Relaxed structures: Fd-3m ZnCr2O4(100) on Fm-3m MgO(100)

1 cell of ZnCr2O4(100) on 4 of MgO(100), with [01-1] along [011]; the film is strained by +1.5% and +0.3% in the plane and −1.2% along its normal. The learned potential PET-MAD placed the film on the substrate, for up to three pairs of terminations. DFT then relaxed up to 6 Å on each side of the interface, with the rest of the substrate held and the rest of the film rigid, and the same atoms of each slab alone.

The interface (18 Cr, 36 Mg, 72 O and 9 Zn atoms), relaxed in r2SCAN+rVV10:
135
Lattice="5.9181 0 0 0 5.9181 0 0 0 51.2" pbc="T T F"
O 1.477 1.479 6.74
O 4.436 1.479 6.74
O 1.477 4.438 6.74
O 4.436 4.438 6.74
Mg 2.956 0 6.756
Mg 5.915 0 6.756
Mg 2.956 2.959 6.756
Mg 5.915 2.959 6.756
Mg 1.477 1.479 8.845
Mg 4.436 1.479 8.845
Mg 1.477 4.438 8.845
Mg 4.436 4.438 8.845
O 2.956 -0.001 8.863
O 5.915 -0.001 8.863
O 2.956 2.958 8.863
O 5.915 2.958 8.863
Mg 2.957 0 10.939
Mg 5.916 0 10.939
Mg 2.957 2.959 10.939
Mg 5.916 2.959 10.939
O 1.478 1.479 10.957
O 4.437 1.479 10.957
O 1.478 4.438 10.957
O 4.437 4.438 10.957
O 0 0 13.039
O 2.959 0 13.039
Mg 1.48 1.48 13.039
Mg 4.439 1.48 13.039
O 0 2.959 13.039
O 2.959 2.959 13.039
Mg 1.48 4.439 13.039
Mg 4.439 4.439 13.039
Mg 0 0 15.132
Mg 2.959 0 15.132
O 1.48 1.48 15.132
O 4.439 1.48 15.132
Mg 0 2.959 15.132
Mg 2.959 2.959 15.132
O 1.48 4.439 15.132
O 4.439 4.439 15.132
O 0 0 17.224
O 2.959 0 17.224
Mg 1.48 1.48 17.224
Mg 4.439 1.48 17.224
O 0 2.959 17.224
O 2.959 2.959 17.224
Mg 1.48 4.439 17.224
Mg 4.439 4.439 17.224
Mg 0 0.001 19.324
Mg 2.961 0 19.323
O 1.484 1.478 19.315
O 4.437 1.478 19.321
Mg 0 2.956 19.324
Mg 2.961 2.957 19.323
O 1.483 4.437 19.323
O 4.438 4.437 19.33
O 0.011 0.015 21.409
O 2.952 0.01 21.439
Mg 1.498 1.476 21.393
Mg 4.425 1.477 21.443
O 0.011 2.938 21.408
O 2.952 2.944 21.439
Mg 1.493 4.436 21.43
Mg 4.425 4.436 21.422
O 4.467 1.477 23.513
Mg 5.888 2.991 23.458
O 1.437 4.435 23.455
O 4.465 4.434 23.513
Mg 5.888 5.879 23.461
Mg 3 3.016 23.64
Mg 3.003 5.853 23.636
O 1.438 1.472 23.748
Cr 1.721 1.466 25.696
O 2.63 2.95 25.669
O 2.65 5.917 25.672
Zn 2.748 4.43 26.819
O 1.138 1.492 27.663
O 4.454 1.487 27.824
Cr 5.714 0.057 27.87
Cr 5.682 2.917 27.893
O 1.087 4.431 27.906
O 4.404 4.454 27.898
Zn 2.782 1.488 28.759
O 5.724 3.111 29.801
O 5.712 5.781 29.797
O 2.758 3.106 29.939
Cr 1.281 4.445 29.857
Cr 4.218 4.451 29.86
O 2.74 5.79 29.938
Zn 5.703 1.482 30.903
O 1.408 4.42 31.842
O 4.084 4.476 31.842
Cr 2.746 0.008 31.917
Cr 2.747 2.968 31.918
O 1.409 1.46 31.994
O 4.083 1.517 31.993
Zn 5.705 4.449 32.952
O 2.777 0.159 33.898
O 2.718 2.817 33.898
Cr 1.267 1.489 33.977
Cr 4.226 1.489 33.977
O 5.737 0.159 34.056
O 5.676 2.818 34.056
Zn 2.747 4.447 35.003
Cr 5.706 0.009 36.038
O 1.125 1.517 35.962
O 4.367 1.461 35.962
Cr 5.705 2.967 36.037
O 4.368 4.419 36.113
O 1.124 4.476 36.112
Zn 2.746 1.489 37.071
O 5.736 3.118 38.018
O 5.677 5.776 38.017
Cr 1.267 4.448 38.096
Cr 4.226 4.448 38.096
O 2.778 3.118 38.176
O 2.717 5.777 38.175
Zn 5.696 1.487 39.091
O 1.413 4.449 40.084
O 4.083 4.449 40.087
Cr 2.762 0 40.169
O 1.409 1.465 40.184
O 4.078 1.498 40.207
Cr 2.735 2.964 40.152
Zn 5.711 4.517 41.193
Cr 1.216 1.436 42.116
O 2.706 2.755 42.12
O 2.755 0.181 42.194
Cr 4.248 1.534 42.161
O 5.653 0.249 42.305
O 5.759 2.832 42.364
Zn 2.732 4.401 43.406
Cr 5.666 3.96 44.104
O 4.042 3.556 44.455
O 1.239 4.682 44.471

The strained slab of Fd-3m ZnCr2O4(100) alone (18 Cr, 36 O and 9 Zn atoms), relaxed in r2SCAN+rVV10:
63
Lattice="5.9181 0 0 0 5.9181 0 0 0 32" pbc="T T F"
O 2.109 5.909 6.6
O 2.953 2.89 6.723
Cr 1.821 1.638 6.952
Zn 2.722 4.502 7.671
O 1.103 1.52 8.734
O 4.431 1.438 8.822
Cr 5.705 0.024 8.87
Cr 5.613 2.926 8.859
O 1.069 4.407 8.892
O 4.354 4.471 8.873
Zn 2.789 1.477 9.806
O 5.688 3.1 10.779
Cr 1.254 4.421 10.838
Cr 4.189 4.448 10.846
O 5.689 5.768 10.786
O 2.738 3.098 10.938
O 2.71 5.774 10.938
Zn 5.678 1.478 11.891
O 1.382 4.415 12.835
O 4.058 4.471 12.835
Cr 2.72 0.003 12.91
Cr 2.721 2.963 12.912
O 1.382 1.455 12.987
O 4.057 1.512 12.986
Zn 5.679 4.443 13.945
O 2.751 0.153 14.891
O 2.692 2.812 14.891
O 5.711 0.154 15.049
Cr 1.241 1.484 14.97
Cr 4.2 1.483 14.97
O 5.65 2.813 15.049
Zn 2.721 4.442 15.996
Cr 5.68 0.004 17.031
O 1.099 1.512 16.954
O 4.341 1.456 16.955
Cr 5.679 2.962 17.03
O 4.341 4.414 17.106
O 1.098 4.471 17.105
Zn 2.72 1.484 18.064
O 5.71 3.112 19.011
O 5.651 5.771 19.01
Cr 1.241 4.442 19.09
Cr 4.2 4.443 19.089
O 2.752 3.113 19.169
O 2.691 5.772 19.168
Zn 5.67 1.481 20.084
Cr 2.709 2.959 21.145
O 1.387 4.443 21.077
O 4.056 4.444 21.08
O 1.383 1.46 21.177
O 4.052 1.493 21.2
Cr 2.736 5.913 21.162
Zn 5.685 4.512 22.186
Cr 1.19 1.43 23.109
O 2.68 2.749 23.113
O 2.728 0.176 23.187
Cr 4.222 1.529 23.154
O 5.627 0.243 23.298
O 5.733 2.826 23.357
Zn 2.706 4.395 24.399
Cr 5.639 3.955 25.097
O 4.016 3.55 25.448
O 1.213 4.676 25.465

The interface (18 Cr, 36 Mg, 72 O and 9 Zn atoms), relaxed in r2SCAN+rVV10:
135
Lattice="5.9181 0 0 0 5.9181 0 0 0 51.2" pbc="T T F"
O 1.477 1.479 6.642
O 4.436 1.479 6.642
O 1.477 4.438 6.642
O 4.436 4.438 6.642
Mg 2.956 0 6.658
Mg 5.915 0 6.658
Mg 2.956 2.959 6.658
Mg 5.915 2.959 6.658
Mg 1.477 1.479 8.746
Mg 4.436 1.479 8.746
Mg 1.477 4.438 8.746
Mg 4.436 4.438 8.746
O 2.956 -0.001 8.765
O 5.915 -0.001 8.765
O 2.956 2.958 8.765
O 5.915 2.958 8.765
Mg 2.957 0 10.841
Mg 5.916 0 10.841
Mg 2.957 2.959 10.841
Mg 5.916 2.959 10.841
O 1.478 1.479 10.858
O 4.437 1.479 10.858
O 1.478 4.438 10.858
O 4.437 4.438 10.858
O 0 0 12.941
O 2.959 0 12.941
Mg 1.48 1.48 12.941
Mg 4.439 1.48 12.941
O 0 2.959 12.941
O 2.959 2.959 12.941
Mg 1.48 4.439 12.941
Mg 4.439 4.439 12.941
Mg 0 0 15.033
Mg 2.959 0 15.033
O 1.48 1.48 15.033
O 4.439 1.48 15.033
Mg 0 2.959 15.033
Mg 2.959 2.959 15.033
O 1.48 4.439 15.033
O 4.439 4.439 15.033
O 0 0 17.126
O 2.959 0 17.126
Mg 1.48 1.48 17.126
Mg 4.439 1.48 17.126
O 0 2.959 17.126
O 2.959 2.959 17.126
Mg 1.48 4.439 17.126
Mg 4.439 4.439 17.126
Mg 2.957 0.002 19.222
Mg 5.915 0.001 19.232
O 1.477 1.482 19.229
O 4.436 1.483 19.236
Mg 2.957 2.962 19.235
Mg 5.916 2.962 19.222
O 1.478 4.44 19.221
O 4.436 4.439 19.228
Mg 1.467 1.479 21.344
Mg 4.441 1.48 21.33
O 0.007 2.977 21.332
O 2.942 2.975 21.346
Mg 1.471 4.448 21.3
Mg 4.439 4.446 21.348
O 0.004 5.909 21.332
O 2.945 5.911 21.323
Mg 2.992 0.047 23.349
O 1.462 1.477 23.395
O 4.43 1.482 23.433
Mg 5.873 2.926 23.374
O 4.433 4.444 23.417
Mg 2.987 2.918 23.538
Mg 5.865 0.05 23.626
O 1.483 4.475 23.652
O 2.615 3.03 25.541
Cr 1.537 4.468 25.618
O 0.216 5.693 25.703
Zn 2.943 1.861 26.906
O 1.326 4.335 27.62
Cr 5.875 5.794 27.618
O 4.608 4.316 27.697
O 1.297 1.398 27.805
O 4.561 1.422 27.778
Cr 5.885 2.932 27.828
Zn 2.981 4.36 28.716
O 5.872 0.045 29.669
O 5.874 2.711 29.72
O 2.924 0.041 29.848
Cr 1.43 1.356 29.764
Cr 4.394 1.369 29.772
O 2.905 2.708 29.838
Zn 5.868 4.376 30.795
O 1.571 1.342 31.747
O 4.247 1.398 31.747
Cr 2.909 2.848 31.822
Cr 2.91 5.808 31.823
O 1.571 4.3 31.899
O 4.246 4.357 31.897
Zn 5.868 1.37 32.856
O 2.94 2.999 33.803
O 2.881 5.657 33.803
Cr 1.43 4.329 33.882
Cr 4.389 4.329 33.882
O 5.9 2.999 33.961
O 5.839 5.658 33.96
Zn 2.91 1.369 34.907
Cr 5.869 2.849 35.942
O 4.53 4.301 35.866
O 1.288 4.357 35.866
Cr 5.868 5.807 35.941
O 4.53 1.341 36.018
O 1.287 1.398 36.016
Zn 2.908 4.33 36.976
O 5.899 0.04 37.922
O 5.84 2.698 37.922
Cr 1.43 1.369 38.001
Cr 4.389 1.37 38.001
O 2.941 0.04 38.08
O 2.88 2.699 38.08
Zn 0.03 4.327 39.021
O 1.581 1.368 39.987
O 4.234 1.389 39.984
O 4.251 4.295 40.032
Cr 2.88 2.848 40.059
Cr 2.901 5.795 40.057
O 1.605 4.32 40.201
Zn 5.881 1.494 41.08
Cr 4.523 4.299 41.909
O 3.036 5.622 42.01
O 3.004 2.986 42.141
O 5.821 5.725 42.128
O 0.002 3.085 42.213
Cr 1.495 4.328 42.35
Zn 3.444 1.324 43.066
Cr 0.015 0.076 44.056
O 1.413 4.955 44.148
O 4.54 0.977 44.527

The strained slab of Fd-3m ZnCr2O4(100) alone (18 Cr, 36 O and 9 Zn atoms), relaxed in r2SCAN+rVV10:
63
Lattice="5.9181 0 0 0 5.9181 0 0 0 33.6" pbc="T T F"
O 2.363 2.986 7.334
O 0.33 5.571 7.631
Cr 1.769 4.576 7.763
Zn 2.906 1.855 8.686
Cr 5.864 5.788 9.499
O 4.525 1.426 9.619
O 1.339 4.332 9.611
O 4.585 4.307 9.554
O 1.285 1.391 9.698
Cr 5.869 2.914 9.686
Zn 3.028 4.347 10.67
O 5.843 0.047 11.557
Cr 1.411 1.353 11.646
Cr 4.376 1.367 11.648
O 5.85 2.713 11.581
O 2.91 0.044 11.743
O 2.891 2.698 11.736
Zn 5.857 4.371 12.679
O 1.557 1.337 13.635
O 4.233 1.393 13.634
Cr 2.895 2.843 13.71
Cr 2.896 5.803 13.711
O 1.558 4.295 13.786
O 4.232 4.352 13.785
Zn 5.854 1.365 14.744
O 2.926 2.993 15.691
O 2.867 5.652 15.69
O 5.886 2.994 15.849
Cr 1.416 4.324 15.769
Cr 4.375 4.323 15.77
O 5.825 5.653 15.848
Zn 2.896 1.364 16.795
Cr 5.855 2.844 17.83
O 4.516 4.296 17.754
O 1.274 4.352 17.754
Cr 5.854 5.802 17.829
O 4.517 1.336 17.906
O 1.273 1.393 17.904
Zn 2.895 4.324 18.864
O 5.885 0.035 19.81
O 5.826 2.693 19.81
Cr 1.416 1.364 19.889
Cr 4.375 1.365 19.889
O 2.927 0.035 19.968
O 2.866 2.694 19.968
Zn 0.016 4.321 20.909
O 1.567 1.363 21.875
O 4.22 1.384 21.872
Cr 2.866 2.843 21.947
O 4.237 4.29 21.92
Cr 2.887 5.79 21.945
O 1.591 4.314 22.089
Zn 5.867 1.489 22.968
Cr 4.509 4.293 23.797
O 3.022 5.617 23.898
O 2.99 2.98 24.029
O 5.807 5.719 24.016
O 5.907 3.079 24.101
Cr 1.481 4.322 24.237
Zn 3.43 1.319 24.954
Cr 0.001 0.071 25.944
O 1.399 4.949 26.036
O 4.526 0.972 26.415
